Relaxed structures from a DFT study of these cases:
- an O vacancy near the interface of amorphous HfO2 on amorphous InGaZnO4
- an O vacancy with added H near the interface of amorphous HfO2 on amorphous InGaZnO4

They can include metastable forms and reference structures, such as a clean host or a free molecule. Learned potentials proposed many of the starting structures, and made any amorphous part.

A periodic cell (Ga20HHf40In20O159Zn20, charge +3), relaxed in r2SCAN:
260
Lattice="11 0 0 0 11 0 0 0 26.3517" pbc="T T T"
O 7.996 1.018 0.06
O 6.158 8.375 0.112
In 1.813 9.288 0.282
O 4.469 5.673 0.43
O 5.285 0.054 0.456
Ga 0.952 4.307 0.721
O 3.543 8.248 0.655
O 10.415 5.532 0.773
In 9.636 2.113 0.931
Zn 5.298 1.997 0.987
O 0.299 7.898 1.123
O 7.73 9.778 1.531
O 7.25 5.414 1.646
Zn 7.026 7.46 1.614
In 4.926 9.56 1.835
In 1.954 1.021 1.921
In 9.771 9.479 1.866
O 0.805 10.262 1.875
O 0.818 2.814 1.985
O 1.898 5.354 1.991
Zn 7.335 0.589 2.08
O 3.724 2.147 2.191
Ga 9.076 5.492 2.16
In 3.715 6.577 2.178
O 8.845 7.424 2.286
O 6.666 2.42 2.361
Ga 0.754 6.776 2.529
O 9.295 3.665 2.603
O 9.279 0.908 2.72
O 5.41 7.734 2.797
O 3.277 10.45 2.829
Zn 3.026 3.762 2.911
Zn 6.237 4.221 2.856
O 2.097 7.834 3.134
O 5.923 10.846 3.417
O 4.571 4.897 3.483
O 10.516 5.919 3.614
Ga 1.71 9.619 3.591
Zn 4.32 0.951 3.704
Zn 8.215 2.472 3.832
In 0.151 3.831 3.77
O 10.348 9.259 3.938
O 1.262 0.618 4.089
O 7.638 5.962 4.497
In 9.125 7.567 4.505
In 10.224 0.352 4.595
O 2.036 3.966 4.585
In 5.785 7.143 4.777
Ga 6.872 10.329 4.877
O 3.69 6.803 5.026
O 7.293 8.594 5.034
O 6.864 3.2 5.077
O 10.201 2.671 5.186
O 8.227 0.568 5.322
O 3.803 1.743 5.386
O 2.123 9.457 5.444
In 3.657 4.782 5.575
Ga 7.281 4.795 5.864
Zn 5.51 2.108 6.05
In 2.063 0.657 6.063
Ga 3.004 8.016 6.173
O 6.005 0.019 6.383
O 5.643 5.531 6.383
O 9.915 7.542 6.466
O 10.992 10.761 6.499
Zn 0.381 8.829 6.747
O 4.743 8.442 6.826
Ga 10.642 3.134 6.91
Ga 7.761 0.892 7.131
O 8.402 4.907 7.32
O 1.787 7.503 7.436
O 0.084 4.81 7.534
Ga 4.847 10.138 7.52
O 1.011 1.984 7.564
O 3.223 4.507 7.611
Ga 9.777 6.148 7.604
O 6.479 2.162 7.745
O 9.236 2.171 7.748
O 3.136 10.795 7.724
Zn 5.505 6.906 7.799
Zn 1.739 5.704 8.194
O 8.466 10.677 8.342
In 10.475 0.492 8.419
In 7.831 3.457 8.791
O 7.123 7.186 8.802
O 0.529 9.647 8.872
Zn 2.082 2.463 9.041
Ga 4.383 4.486 9.088
O 5.717 10.404 9.115
In 7.457 9.108 9.275
Ga 2.323 10.091 9.25
O 4.456 6.369 9.374
O 10.097 6.855 9.365
Zn 5.595 1.433 9.48
O 3.956 2.715 9.528
O 6.173 4.425 9.738
O 3.581 8.963 9.95
Ga 10.759 8.492 10.1
O 2.089 5.736 10.176
O 2.111 0.601 10.262
O 7.352 1.916 10.333
O 10.265 1.078 10.48
O 8.921 4.089 10.474
Ga 3.038 7.278 10.581
In 6.227 6.491 10.686
O 9.121 9.253 10.686
O 1.307 3.085 10.775
Ga 9.466 5.828 10.784
Ga 4.875 9.954 11.037
O 1.254 8.171 11.121
In 8.437 0.385 11.156
O 6.387 8.788 11.192
O 5.034 0.792 11.294
In 3.359 1.956 11.518
In 10.362 2.964 11.545
Zn 6.85 3.39 11.55
Zn 0.837 0.385 11.708
Ga 1.698 4.702 11.679
O 8.113 6.619 11.687
O 10.783 5.184 11.892
O 4.34 6.888 11.967
O 3.428 4.002 12.078
O 6.181 4.949 12.492
O 10.973 9.971 12.601
In 8.359 8.517 12.68
O 4.062 9.595 12.674
Ga 4.409 5.278 12.871
Ga 0.814 8.345 12.966
O 7.962 10.655 13.013
O 2.332 1.067 13.129
O 7.623 2.381 13.12
O 10.572 1.773 13.238
O 1.76 6.611 13.275
Zn 5.241 8.251 13.274
O 10.17 7.506 13.414
O 1.067 3.981 13.548
H 8.114 3.048 13.624
Zn 7.342 5.887 13.852
Hf 10.906 5.654 13.973
Zn 3.081 10.405 14.032
Zn 10.114 10.912 13.966
O 6.945 7.8 14.069
Hf 1.318 2.236 14.471
O 9.082 5.029 14.531
O 3.912 5.37 14.642
O 1.674 8.828 14.622
Hf 7.299 0.883 14.665
Hf 2.674 7.053 15.102
O 4.424 8.023 15.105
O 0.53 0.359 15.4
O 5.571 1.999 15.355
O 6.584 4.838 15.366
O 2.956 2.881 15.544
O 8.87 10.927 15.474
O 6.082 10.507 15.556
Hf 4.835 3.868 15.689
O 0.978 5.899 15.711
O 8.394 2.361 15.751
O 3.072 10.738 15.907
O 0.459 2.744 16.308
Hf 8.34 4.243 16.304
Hf 5.821 8.644 16.368
Hf 10.007 1.26 16.591
Hf 1.26 9.793 16.629
Hf 4.697 0.631 16.779
O 2.286 7.79 17.036
O 7.539 7.873 17.018
O 10.634 8.233 17.088
O 9.938 4.875 17.38
Hf 2.162 3.188 17.506
O 4.268 3.995 17.552
Hf 0.55 6.519 17.59
O 5.04 7.324 17.817
O 10.514 10.708 17.779
O 7.021 4.445 17.851
O 4.937 9.86 17.86
O 3.311 1.599 18.032
O 5.959 1.494 18.148
Hf 9.001 8.849 18.191
O 9.422 2.096 18.334
O 2.141 10.157 18.345
O 1.809 5.009 18.445
Hf 6.703 6.349 18.453
O 7.991 10.523 18.661
Hf 3.512 8.508 18.9
O 1.062 2.349 18.971
Hf 5.471 3.332 19.182
Hf 10.306 3.763 19.261
O 8.256 7.257 19.343
O 10.695 6.041 19.415
O 1.666 7.707 19.575
Hf 9.798 0.476 19.689
Hf 2.618 0.767 19.771
O 5.749 5.406 19.846
Hf 6.544 0.45 19.934
O 10.064 9.148 19.904
O 8.726 4.624 20.224
O 6.993 2.491 20.267
O 4.647 1.279 20.361
Hf 1.538 5.788 20.44
O 3.202 9.912 20.495
O 0.644 0.178 20.639
O 4.293 7.604 20.563
O 4.24 3.782 20.739
O 9.859 2.27 20.789
O 0.538 4.141 20.927
Hf 9.373 6.444 20.965
O 8.308 0.245 21.061
Hf 0.779 9.119 21.061
O 6.169 9.894 21.373
O 2.402 1.966 21.459
Hf 4.759 5.701 21.664
O 0.262 7.011 21.738
Hf 7.862 3.531 21.798
O 8.173 7.729 21.936
Hf 0.526 2.248 21.956
O 2.671 5.956 22.037
O 6.662 5.153 22.245
Hf 4.312 9.186 22.185
Hf 4.279 2.308 22.316
Hf 8.055 9.702 22.408
O 2.196 8.701 22.512
O 10.249 9.514 22.554
O 9.071 5.302 22.706
O 4.186 0.179 22.798
O 6.361 2.432 22.86
O 5.223 7.344 23.009
O 4.271 4.249 23.2
O 8.945 2.75 23.338
O 0.715 0.782 23.477
Hf 7.333 6.658 23.54
Hf 1.651 7.009 23.491
O 0.601 3.374 23.597
O 8.627 0.007 24.029
O 7.302 8.718 24.087
O 3.395 2.066 24.3
Hf 9.833 4.352 24.415
O 4.076 9.204 24.446
Hf 10.518 10.387 24.41
O 0.205 6.002 24.537
O 6.228 0.287 24.565
Hf 7.436 1.958 24.585
O 3.064 6.326 24.698
Hf 4.234 0.179 24.846
O 5.982 5.825 24.876
O 0.745 8.594 24.887
Hf 1.338 1.996 25.04
O 8.648 6.288 25.091
Hf 4.078 4.319 25.18
Hf 4.693 7.406 25.325
O 8.314 3.594 25.609
O 5.652 3.057 25.737
Hf 10.263 7.231 25.835
Hf 7.371 9.99 25.786
O 10.841 3.246 25.942
O 9.393 9.175 25.892
O 10.914 0.721 25.953
O 2.355 3.655 26.029
O 2.496 0.326 26.114
Zn 6.875 4.741 26.241

A periodic cell (Ga20HHf40In20O159Zn20, charge +1), relaxed in r2SCAN:
260
Lattice="11 0 0 0 11 0 0 0 26.3517" pbc="T T T"
O 7.878 1.003 0.017
O 6.08 8.377 0.049
In 1.751 9.3 0.217
O 5.199 0.061 0.434
O 4.409 5.682 0.451
Ga 0.87 4.352 0.706
O 3.463 8.255 0.675
In 9.48 2.188 0.878
O 10.359 5.572 0.859
Zn 5.268 1.995 0.989
O 0.261 7.95 1.099
Zn 7.026 7.519 1.547
O 7.612 9.762 1.515
O 7.197 5.439 1.685
In 4.861 9.572 1.811
In 9.713 9.615 1.812
O 0.773 10.292 1.812
In 1.89 1.052 1.897
O 1.863 5.412 1.927
O 0.82 2.883 1.992
Zn 7.295 0.581 2.062
O 3.691 2.145 2.15
Ga 9.003 5.51 2.234
In 3.659 6.615 2.212
O 8.847 7.475 2.21
O 6.689 2.416 2.309
Ga 0.683 6.786 2.469
O 9.301 0.807 2.562
O 9.242 3.653 2.63
O 5.411 7.757 2.717
Zn 2.93 3.772 2.787
O 3.219 10.455 2.795
Zn 6.214 4.191 2.858
O 2.002 7.839 3.145
O 4.521 4.87 3.376
O 5.85 10.867 3.367
Ga 1.627 9.635 3.533
O 10.476 5.94 3.608
Zn 4.239 0.947 3.683
In 0.121 3.861 3.787
Zn 8.169 2.474 3.866
O 10.387 9.309 3.873
O 1.244 0.658 4.039
O 7.722 6.002 4.408
In 9.171 7.634 4.442
In 10.212 0.395 4.531
O 2.027 4.035 4.494
In 5.871 7.223 4.667
O 3.764 6.888 4.849
Ga 6.857 10.399 4.799
O 7.351 8.683 4.935
O 6.741 3.304 4.988
O 8.179 0.714 5.139
O 10.143 2.62 5.112
O 3.762 1.756 5.347
In 3.714 4.849 5.388
O 2.139 9.504 5.384
Ga 7.299 4.853 5.79
In 2.052 0.654 6.032
Zn 5.435 2.189 6.048
Ga 3.083 8.07 6.037
O 5.711 5.699 6.239
O 6.021 0.128 6.286
O 9.956 7.551 6.383
O 10.99 10.751 6.405
Zn 0.449 8.827 6.606
O 4.802 8.575 6.665
Ga 10.575 3.05 6.861
Ga 7.757 0.969 7.019
O 0.145 4.769 7.066
O 1.86 7.465 7.249
O 8.383 4.901 7.251
O 3.307 4.475 7.352
Ga 9.837 6.05 7.397
O 0.964 1.933 7.498
Ga 4.936 10.224 7.474
Zn 5.697 7.093 7.607
O 9.182 2.133 7.707
O 6.474 2.223 7.702
O 3.225 10.874 7.697
Zn 1.752 5.622 7.814
O 8.528 10.551 7.901
In 10.437 0.379 8.361
O 0.783 9.632 8.715
O 7.186 7.383 8.764
In 7.776 3.475 8.867
Zn 2.015 2.361 8.988
Ga 4.221 4.601 8.974
O 4.561 6.537 9.041
O 5.815 10.52 9.039
O 10.473 6.614 9.078
In 7.69 9.283 9.24
Ga 2.511 10.153 9.259
Zn 5.551 1.564 9.412
O 3.844 2.809 9.484
O 6.041 4.468 9.595
Ga 0.074 8.254 9.699
O 9.46 4.147 9.818
O 2.462 5.478 9.754
O 3.784 9.078 10.056
O 2.088 0.625 10.246
Ga 3.34 7.217 10.291
O 10.065 0.798 10.386
In 6.379 6.343 10.429
O 9.513 8.878 10.389
O 7.292 2.051 10.46
Ga 9.707 5.768 10.572
O 1.096 2.966 10.674
O 1.54 7.793 10.757
Ga 5.108 10.116 11.095
O 4.931 0.977 11.21
Ga 1.587 4.66 11.152
O 6.958 9.618 11.212
O 8.228 6.428 11.389
Zn 0.572 0.331 11.484
In 8.23 0.425 11.543
In 3.183 2.069 11.48
In 9.956 2.894 11.481
O 4.641 6.636 11.675
O 0.064 5.451 11.834
Zn 6.253 2.564 12.086
O 3.031 4.107 12.153
In 8.709 8.309 12.34
Ga 1.304 8.156 12.569
O 1.315 9.965 12.61
Ga 4.315 5.203 12.809
O 4.462 9.581 12.76
O 9.118 10.237 12.954
O 7.012 1.099 13.123
O 5.655 3.976 13.194
O 10.617 7.72 13.28
O 0.196 1.197 13.437
O 2.927 1.347 13.388
H 10.343 1.67 13.441
O 2.19 6.748 13.37
O 7.292 7.782 13.727
Zn 5.62 8.543 13.745
Zn 3.031 10.433 13.745
Zn 10.736 10.13 13.858
O 0.832 3.887 13.997
Hf 0.338 5.793 14.01
Hf 1.649 2.233 14.64
O 4.15 5.558 14.647
O 2.203 8.93 14.844
Hf 7.001 0.922 15.031
O 9.623 5.663 15.048
Zn 7.963 6.803 15.151
Hf 3.086 7.211 15.294
Hf 5.399 4.201 15.44
O 5.493 2.228 15.461
O 8.526 2.292 15.55
O 4.901 8.085 15.505
O 7.184 4.989 15.591
O 10.929 10.489 15.679
O 1.365 6.075 15.779
O 5.495 10.726 15.819
O 2.626 0.27 15.91
O 2.994 2.987 16.029
O 8.213 10.687 15.952
Hf 9.01 4.141 16.224
O 0.413 2.102 16.275
Hf 9.721 0.837 16.589
Hf 1.45 9.693 16.622
Hf 4.255 1.175 16.72
O 7.575 7.717 16.857
Hf 5.955 9.096 17.036
O 2.51 7.845 17.24
O 10.697 8.103 17.227
O 10.823 4.41 17.364
O 5.321 4.367 17.457
Hf 1.611 3.197 17.64
Hf 0.797 6.522 17.695
O 8.261 4.649 17.95
O 5.775 1.485 18.097
O 5.173 7.528 18.143
O 9.926 10.532 18.137
O 9.296 2.088 18.24
Hf 6.638 6.039 18.279
Hf 8.951 8.644 18.259
O 3.269 2.115 18.397
O 4.665 10.108 18.387
O 1.966 10.317 18.416
O 7.259 9.848 18.481
O 2.062 5.005 18.627
O 0.771 2.098 19.103
Hf 3.494 8.505 19.098
Hf 5.131 3.198 19.23
Hf 9.86 3.891 19.286
O 10.59 5.956 19.346
O 8.032 7.093 19.285
O 1.599 7.626 19.613
Hf 6.225 0.236 19.749
Hf 9.798 0.713 19.733
O 5.762 5.235 19.835
Hf 2.465 0.763 19.854
O 9.961 8.58 20.051
O 6.762 2.472 20.21
O 4.487 1.234 20.443
O 8.564 4.776 20.483
Hf 1.433 5.692 20.516
O 2.933 9.863 20.646
O 8.16 0.047 20.675
O 0.46 0.109 20.738
O 4.204 7.567 20.73
O 4.038 3.805 20.832
O 9.553 2.39 20.884
O 0.363 4.092 20.875
Hf 9.26 6.657 20.948
Hf 0.686 9.04 21.108
O 5.97 9.927 21.444
O 2.222 1.97 21.523
Hf 7.597 3.498 21.747
Hf 4.683 5.674 21.677
O 0.202 6.945 21.8
O 7.888 7.793 21.869
Hf 0.346 2.326 21.971
O 2.575 5.903 22.098
O 6.54 5.157 22.327
Hf 4.15 9.173 22.309
Hf 7.89 9.747 22.341
Hf 4.121 2.305 22.368
O 10.095 9.496 22.547
O 2.058 8.651 22.613
O 3.998 0.174 22.852
O 6.174 2.39 22.864
O 8.977 5.602 22.861
O 5.101 7.365 23.124
O 8.71 2.901 23.347
O 4.184 4.255 23.251
O 0.563 0.836 23.478
Hf 1.522 6.95 23.538
O 0.436 3.438 23.59
Hf 7.26 6.695 23.574
O 8.517 0.102 23.919
O 7.293 8.76 24.076
O 3.277 2.088 24.326
Hf 9.67 4.433 24.428
Hf 10.371 10.419 24.375
O 6.114 0.283 24.534
O 3.93 9.223 24.521
Hf 7.275 1.994 24.601
O 0.084 6.015 24.653
O 2.949 6.298 24.751
Hf 4.118 0.209 24.876
O 5.9 5.809 24.892
O 0.6 8.613 24.883
Hf 1.201 2.025 25.046
Hf 4.004 4.322 25.215
O 8.488 6.303 25.259
Hf 4.589 7.379 25.342
O 5.587 3.032 25.717
O 8.245 3.572 25.707
Hf 7.252 10.008 25.762
O 10.776 0.769 25.93
O 10.748 3.305 25.944
Hf 10.136 7.277 25.906
O 9.291 9.253 25.897
O 2.263 3.663 26.024
O 2.375 0.37 26.102
Zn 6.849 4.823 26.26

A periodic cell (Ga20HHf40In20O159Zn20, charge +1), relaxed in r2SCAN:
260
Lattice="11 0 0 0 11 0 0 0 26.3517" pbc="T T T"
O 7.902 1.031 0.014
O 6.127 8.387 0.054
In 1.783 9.309 0.226
O 5.232 0.06 0.433
O 4.443 5.7 0.477
Ga 0.912 4.353 0.713
O 3.502 8.271 0.69
In 9.537 2.191 0.88
O 10.419 5.604 0.905
Zn 5.316 1.993 0.988
O 0.281 7.974 1.096
O 7.658 9.776 1.513
Zn 7.07 7.556 1.583
O 7.256 5.465 1.675
In 4.894 9.582 1.829
In 9.754 9.616 1.833
O 0.813 10.306 1.821
In 1.936 1.059 1.912
O 1.908 5.399 1.946
O 0.829 2.873 1.987
Zn 7.349 0.602 2.065
O 3.734 2.151 2.155
Ga 9.048 5.522 2.274
In 3.695 6.621 2.262
O 8.883 7.488 2.262
O 6.71 2.429 2.352
Ga 0.704 6.776 2.45
O 9.348 0.808 2.556
O 9.269 3.659 2.656
Zn 2.989 3.778 2.815
Zn 6.232 4.227 2.776
O 5.45 7.768 2.751
O 3.26 10.463 2.822
O 2.021 7.839 3.129
O 4.576 4.849 3.41
O 5.899 10.884 3.36
Ga 1.657 9.633 3.547
O 10.521 5.94 3.633
Zn 4.291 0.967 3.702
In 0.167 3.858 3.804
Zn 8.182 2.507 3.9
O 10.429 9.317 3.888
O 1.295 0.662 4.054
In 10.263 0.407 4.539
O 2.077 4.012 4.517
O 7.755 5.993 4.458
In 9.218 7.634 4.486
In 5.9 7.221 4.718
O 3.779 6.831 4.825
Ga 6.916 10.404 4.782
O 7.393 8.686 4.934
O 8.233 0.713 5.141
O 10.229 2.611 5.148
O 6.835 3.257 5.139
O 3.819 1.772 5.375
O 2.169 9.474 5.388
In 3.751 4.807 5.455
Ga 7.341 4.86 5.859
In 2.1 0.658 6.044
Ga 3.094 8.017 6.008
Zn 5.493 2.171 6.11
O 6.063 0.127 6.267
O 5.726 5.682 6.275
O 9.998 7.538 6.426
O 0.053 10.736 6.41
O 4.843 8.5 6.617
Zn 0.502 8.795 6.664
Ga 10.662 3.031 6.906
Ga 7.817 0.954 7.024
O 0.199 4.758 7.122
O 8.415 4.92 7.334
O 1.919 7.409 7.258
O 3.365 4.449 7.445
Ga 4.985 10.155 7.408
Ga 9.896 6.044 7.46
O 1.055 1.92 7.555
O 9.222 2.126 7.702
Zn 5.633 7.033 7.694
O 3.275 10.807 7.65
O 6.529 2.149 7.823
Zn 1.798 5.59 7.939
O 8.558 10.513 7.886
In 10.471 0.335 8.336
O 0.804 9.557 8.736
O 7.152 7.369 8.794
In 7.84 3.451 8.927
O 5.84 10.44 8.982
Zn 2.066 2.27 9.124
Ga 4.274 4.534 9.085
O 10.542 6.599 9.144
O 4.569 6.439 9.176
In 7.733 9.252 9.247
Ga 2.534 10.076 9.19
Zn 5.53 1.455 9.372
O 3.939 2.725 9.557
O 6.124 4.418 9.685
O 9.586 4.055 9.839
Ga 0.109 8.239 9.843
O 2.435 5.424 9.898
O 3.775 8.922 9.919
O 2.406 0.539 10.284
O 10.286 0.745 10.304
Ga 3.283 7.118 10.431
O 9.501 8.859 10.416
In 6.401 6.342 10.498
Ga 9.811 5.673 10.62
O 7.747 2.13 10.754
O 1.171 2.878 10.775
O 1.553 7.873 10.953
Ga 4.962 9.908 10.992
O 5.2 0.766 11.18
O 6.784 9.379 11.19
In 9.985 2.584 11.285
Zn 0.823 0.407 11.41
Ga 1.685 4.522 11.38
O 8.292 6.334 11.361
In 3.547 2.013 11.609
In 7.491 0.335 11.8
O 4.679 6.695 11.8
O 0.12 5.378 11.883
O 3.356 4.073 12.088
In 8.694 8.243 12.318
Zn 7.315 3.255 12.538
H 8.938 3.602 12.655
O 4.294 9.545 12.708
O 1.159 10.068 12.741
Ga 1.264 8.253 12.826
O 10.799 1.482 12.916
Ga 4.431 5.246 12.964
O 8.771 10.218 12.954
O 10.543 7.616 13.233
O 2.625 1.421 13.334
O 6.781 1.484 13.339
O 5.994 4.329 13.39
O 2.214 6.691 13.39
O 7.18 7.661 13.591
Zn 5.501 8.428 13.616
Zn 10.436 10.637 13.625
Zn 2.969 10.507 13.717
O 1.062 3.987 13.779
Hf 0.333 5.817 14.012
Hf 1.051 2.173 14.381
O 4.144 5.466 14.814
O 1.701 8.627 14.851
O 9.576 5.667 15.035
Zn 7.986 6.94 15.103
Hf 6.603 1.217 15.234
Hf 3.039 7.173 15.32
O 0.19 0.094 15.414
O 4.806 8.162 15.44
O 10.218 2.636 15.547
Hf 5.635 4.224 15.532
O 4.838 2.321 15.559
O 2.871 10.706 15.632
O 7.429 3.014 15.666
O 8.178 0.145 15.757
O 1.383 5.965 15.86
O 5.425 10.759 15.96
O 7.088 5.53 16.122
O 2.129 2.321 16.162
Hf 8.991 4.186 16.237
Hf 9.694 0.956 16.532
Hf 1.315 9.754 16.531
O 7.743 8.138 16.627
Hf 3.87 0.997 16.811
Hf 5.964 9.085 16.983
O 10.734 8.146 17.13
O 2.507 7.936 17.254
O 10.876 4.39 17.435
O 5.263 4.338 17.524
Hf 0.819 6.582 17.717
Hf 1.661 3.36 17.773
O 10.212 10.54 17.937
O 5.639 1.413 18.049
O 2.216 10.838 18.027
O 8.343 4.554 18.082
O 5.261 7.438 18.054
O 9.211 2.021 18.21
Hf 6.685 5.921 18.233
Hf 8.982 8.7 18.183
O 7.377 9.986 18.383
O 3.288 2.315 18.487
O 4.787 9.955 18.539
O 2.178 5.168 18.675
O 0.684 2.167 18.984
O 8.11 7.104 19.127
Hf 3.608 8.375 19.087
Hf 5.139 3.146 19.203
Hf 9.891 3.849 19.289
O 10.625 5.982 19.355
Hf 9.798 0.635 19.647
O 1.613 7.682 19.611
Hf 6.229 0.215 19.698
Hf 2.491 0.782 19.848
O 5.899 5.115 19.871
O 9.997 8.662 20.006
O 6.79 2.36 20.157
O 4.472 1.199 20.448
Hf 1.439 5.735 20.548
O 2.879 9.833 20.503
O 8.195 0.004 20.647
O 0.509 0.111 20.627
O 8.677 4.771 20.591
O 4.267 7.491 20.717
O 9.607 2.306 20.814
O 4.091 3.788 20.86
O 0.431 4.081 20.858
Hf 9.28 6.704 20.915
Hf 0.728 9.051 21.094
O 5.981 9.931 21.442
O 2.213 1.999 21.492
Hf 7.539 3.478 21.668
Hf 4.726 5.617 21.693
O 0.221 6.989 21.794
O 7.864 7.819 21.801
Hf 0.336 2.319 21.958
O 2.601 5.915 22.121
Hf 4.182 9.164 22.306
Hf 7.905 9.764 22.318
Hf 4.118 2.291 22.366
O 6.585 5.151 22.366
O 10.119 9.522 22.533
O 2.115 8.663 22.589
O 3.988 0.149 22.84
O 6.169 2.371 22.843
O 9.042 5.764 22.901
O 5.133 7.391 23.126
O 8.706 2.965 23.253
O 4.208 4.252 23.277
O 0.59 0.841 23.457
O 0.432 3.442 23.575
Hf 7.296 6.731 23.569
Hf 1.562 6.975 23.558
O 8.546 0.148 23.904
O 7.356 8.778 24.07
O 3.278 2.066 24.305
Hf 9.699 4.451 24.374
Hf 10.39 10.43 24.363
O 6.138 0.287 24.527
O 3.964 9.225 24.518
Hf 7.306 2.003 24.567
O 0.125 6.021 24.663
O 2.98 6.324 24.771
Hf 4.142 0.21 24.875
O 5.926 5.83 24.895
O 0.641 8.625 24.873
Hf 1.227 2.041 25.035
Hf 4.061 4.339 25.247
O 8.502 6.311 25.306
Hf 4.623 7.396 25.364
O 8.28 3.577 25.645
O 5.613 3.019 25.705
Hf 7.286 10.025 25.767
O 10.804 0.791 25.91
O 10.775 3.343 25.937
Hf 10.167 7.284 25.904
O 9.327 9.268 25.887
O 2.305 3.664 26.02
O 2.405 0.376 26.105
Zn 6.974 4.901 26.222
